Relaxed structures from a DFT study of MoO adsorbed on Mo(110)

They can include metastable forms and reference structures, such as a clean host or a free molecule. Learned potentials proposed many of the starting structures, and made any amorphous part.

A slab (Mo65O), relaxed in rev-vdW-DF2 with the first 32 atoms held:
66
Lattice="10.9074 0 0 -3.6358 10.2836 0 0 0 22.5" pbc="T T F"
Mo 0 0 6
Mo 2.727 0 6
Mo 5.454 0 6
Mo 8.181 0 6
Mo -0.909 2.571 6
Mo 1.818 2.571 6
Mo 4.545 2.571 6
Mo 7.272 2.571 6
Mo -1.818 5.142 6
Mo 0.909 5.142 6
Mo 3.636 5.142 6
Mo 6.363 5.142 6
Mo -2.727 7.713 6
Mo 0 7.713 6
Mo 2.727 7.713 6
Mo 5.454 7.713 6
Mo 0.909 1.285 8.226
Mo 3.636 1.285 8.226
Mo 6.363 1.285 8.226
Mo 9.089 1.285 8.226
Mo 0 3.856 8.226
Mo 2.727 3.856 8.226
Mo 5.454 3.856 8.226
Mo 8.181 3.856 8.226
Mo -0.909 6.427 8.226
Mo 1.818 6.427 8.226
Mo 4.545 6.427 8.226
Mo 7.272 6.427 8.226
Mo -1.818 8.998 8.226
Mo 0.909 8.998 8.226
Mo 3.636 8.998 8.226
Mo 6.363 8.998 8.226
Mo 1.783 2.546 10.433
Mo 4.55 2.551 10.447
Mo 3.636 5.139 10.444
Mo 5.472 7.74 10.438
Mo 5.459 0.004 10.454
Mo 8.176 0.011 10.47
Mo 10.905 0.001 10.468
Mo 7.266 2.58 10.473
Mo 9.978 2.582 10.459
Mo 0.906 5.13 10.49
Mo 9.088 5.135 10.474
Mo 6.362 5.152 10.47
Mo -2.718 7.712 10.455
Mo 0.008 7.713 10.467
Mo 2.727 7.723 10.46
Mo -0.904 10.274 10.462
Mo 0.901 1.286 12.562
Mo 3.666 1.261 12.601
Mo 6.357 1.309 12.616
Mo 9.099 1.322 12.605
Mo 2.778 3.764 12.582
Mo 8.23 3.868 12.621
Mo 4.54 6.433 12.629
Mo 7.256 6.413 12.637
Mo -0.995 6.493 12.598
Mo 0.919 8.95 12.619
Mo -1.831 9.01 12.612
Mo 3.603 9.016 12.616
Mo 6.343 8.978 12.575
Mo 0.031 3.933 12.713
Mo 5.45 3.856 12.701
Mo 1.759 6.462 12.718
O 1.565 4.774 13.989
Mo 3.662 5.089 14.417

A slab (Mo65O), relaxed in rev-vdW-DF2 with the first 32 atoms held:
66
Lattice="10.9074 0 0 -3.6358 10.2836 0 0 0 22.5" pbc="T T F"
Mo 0 0 6
Mo 2.727 0 6
Mo 5.454 0 6
Mo 8.181 0 6
Mo -0.909 2.571 6
Mo 1.818 2.571 6
Mo 4.545 2.571 6
Mo 7.272 2.571 6
Mo -1.818 5.142 6
Mo 0.909 5.142 6
Mo 3.636 5.142 6
Mo 6.363 5.142 6
Mo -2.727 7.713 6
Mo 0 7.713 6
Mo 2.727 7.713 6
Mo 5.454 7.713 6
Mo 0.909 1.285 8.226
Mo 3.636 1.285 8.226
Mo 6.363 1.285 8.226
Mo 9.089 1.285 8.226
Mo 0 3.856 8.226
Mo 2.727 3.856 8.226
Mo 5.454 3.856 8.226
Mo 8.181 3.856 8.226
Mo -0.909 6.427 8.226
Mo 1.818 6.427 8.226
Mo 4.545 6.427 8.226
Mo 7.272 6.427 8.226
Mo -1.818 8.998 8.226
Mo 0.909 8.998 8.226
Mo 3.636 8.998 8.226
Mo 6.363 8.998 8.226
Mo 5.471 0.028 10.439
Mo 0.912 5.123 10.447
Mo 9.054 5.117 10.433
Mo 0 7.71 10.445
Mo 0.008 0 10.467
Mo 2.727 0.011 10.46
Mo 8.189 0 10.455
Mo -0.905 2.561 10.462
Mo 1.822 2.575 10.454
Mo 4.54 2.583 10.47
Mo 7.269 2.572 10.468
Mo 3.629 5.152 10.473
Mo 6.341 5.153 10.459
Mo 2.725 7.723 10.47
Mo 5.451 7.707 10.474
Mo 8.176 7.701 10.49
Mo 0.918 1.237 12.618
Mo 3.602 1.304 12.617
Mo 6.341 1.266 12.575
Mo 9.075 1.297 12.612
Mo 0.029 3.833 12.602
Mo 2.719 3.881 12.615
Mo 5.462 3.894 12.605
Mo 8.171 3.857 12.562
Mo -0.861 6.334 12.582
Mo 4.592 6.439 12.621
Mo 0.903 9.005 12.631
Mo 3.619 8.985 12.636
Mo 6.276 9.065 12.598
Mo 1.812 6.428 12.701
Mo 7.301 6.504 12.713
Mo -1.878 9.032 12.719
O -2.074 7.345 13.99
Mo 0.024 7.66 14.418

A slab (Mo65O), relaxed in rev-vdW-DF2 with the first 32 atoms held:
66
Lattice="10.9074 0 0 -3.6358 10.2836 0 0 0 22.5" pbc="T T F"
Mo 0 0 6
Mo 2.727 0 6
Mo 5.454 0 6
Mo 8.181 0 6
Mo -0.909 2.571 6
Mo 1.818 2.571 6
Mo 4.545 2.571 6
Mo 7.272 2.571 6
Mo -1.818 5.142 6
Mo 0.909 5.142 6
Mo 3.636 5.142 6
Mo 6.363 5.142 6
Mo -2.727 7.713 6
Mo 0 7.713 6
Mo 2.727 7.713 6
Mo 5.454 7.713 6
Mo 0.909 1.285 8.226
Mo 3.636 1.285 8.226
Mo 6.363 1.285 8.226
Mo 9.089 1.285 8.226
Mo 0 3.856 8.226
Mo 2.727 3.856 8.226
Mo 5.454 3.856 8.226
Mo 8.181 3.856 8.226
Mo -0.909 6.427 8.226
Mo 1.818 6.427 8.226
Mo 4.545 6.427 8.226
Mo 7.272 6.427 8.226
Mo -1.818 8.998 8.226
Mo 0.909 8.998 8.226
Mo 3.636 8.998 8.226
Mo 6.363 8.998 8.226
Mo 1.794 2.549 10.43
Mo 5.467 7.742 10.43
Mo 8.176 0.008 10.462
Mo 10.904 0.003 10.468
Mo 4.534 2.57 10.465
Mo 7.254 2.583 10.476
Mo 9.99 2.572 10.461
Mo -1.813 5.139 10.46
Mo 0.909 5.131 10.461
Mo 3.656 5.127 10.452
Mo 6.36 5.152 10.465
Mo -2.724 7.71 10.472
Mo 0.005 7.71 10.466
Mo 2.737 7.717 10.461
Mo -0.906 10.282 10.472
Mo 1.822 10.28 10.46
Mo 0.912 1.298 12.592
Mo 3.633 1.271 12.592
Mo 6.359 1.277 12.605
Mo 9.094 1.283 12.598
Mo 2.694 3.845 12.636
Mo -0.018 3.873 12.616
Mo 8.188 3.863 12.605
Mo -0.886 6.429 12.609
Mo 1.819 6.426 12.633
Mo 7.284 6.435 12.592
Mo 4.545 6.463 12.636
Mo -1.826 9.004 12.602
Mo 0.915 8.977 12.609
Mo 3.614 9.01 12.616
Mo 6.352 8.992 12.592
Mo 5.499 3.825 12.827
Mo 3.688 5.107 14.548
O 5.189 4.044 14.765

A slab (Mo65O), relaxed in rev-vdW-DF2 with the first 32 atoms held:
66
Lattice="10.9074 0 0 -3.6358 10.2836 0 0 0 22.5" pbc="T T F"
Mo 0 0 6
Mo 2.727 0 6
Mo 5.454 0 6
Mo 8.181 0 6
Mo -0.909 2.571 6
Mo 1.818 2.571 6
Mo 4.545 2.571 6
Mo 7.272 2.571 6
Mo -1.818 5.142 6
Mo 0.909 5.142 6
Mo 3.636 5.142 6
Mo 6.363 5.142 6
Mo -2.727 7.713 6
Mo 0 7.713 6
Mo 2.727 7.713 6
Mo 5.454 7.713 6
Mo 0.909 1.285 8.226
Mo 3.636 1.285 8.226
Mo 6.363 1.285 8.226
Mo 9.089 1.285 8.226
Mo 0 3.856 8.226
Mo 2.727 3.856 8.226
Mo 5.454 3.856 8.226
Mo 8.181 3.856 8.226
Mo -0.909 6.427 8.226
Mo 1.818 6.427 8.226
Mo 4.545 6.427 8.226
Mo 7.272 6.427 8.226
Mo -1.818 8.998 8.226
Mo 0.909 8.998 8.226
Mo 3.636 8.998 8.226
Mo 6.363 8.998 8.226
Mo 7.297 2.592 10.424
Mo -0.004 7.695 10.44
Mo -0.904 10.246 10.446
Mo 8.178 0.001 10.471
Mo -0.901 2.57 10.452
Mo 1.815 2.575 10.453
Mo 4.572 2.586 10.456
Mo -1.812 5.146 10.469
Mo 0.916 5.14 10.466
Mo 3.639 5.143 10.469
Mo 6.36 5.147 10.467
Mo 2.704 7.728 10.487
Mo 5.447 7.713 10.461
Mo 8.171 7.707 10.468
Mo 1.788 10.277 10.459
Mo 7.267 10.281 10.454
Mo 0.858 1.305 12.613
Mo 3.544 1.317 12.605
Mo 6.426 1.336 12.623
Mo 9.142 1.28 12.615
Mo 8.184 3.844 12.579
Mo 0.02 3.856 12.611
Mo 2.727 3.867 12.635
Mo 5.449 3.861 12.638
Mo -0.897 6.43 12.592
Mo 1.814 6.424 12.6
Mo 4.546 6.413 12.62
Mo 7.258 6.427 12.598
Mo -1.794 8.991 12.562
Mo 3.694 8.991 12.6
Mo 6.359 8.992 12.612
Mo 0.928 8.995 12.866
Mo 4.943 0.948 14.534
O 1.037 9.38 14.766
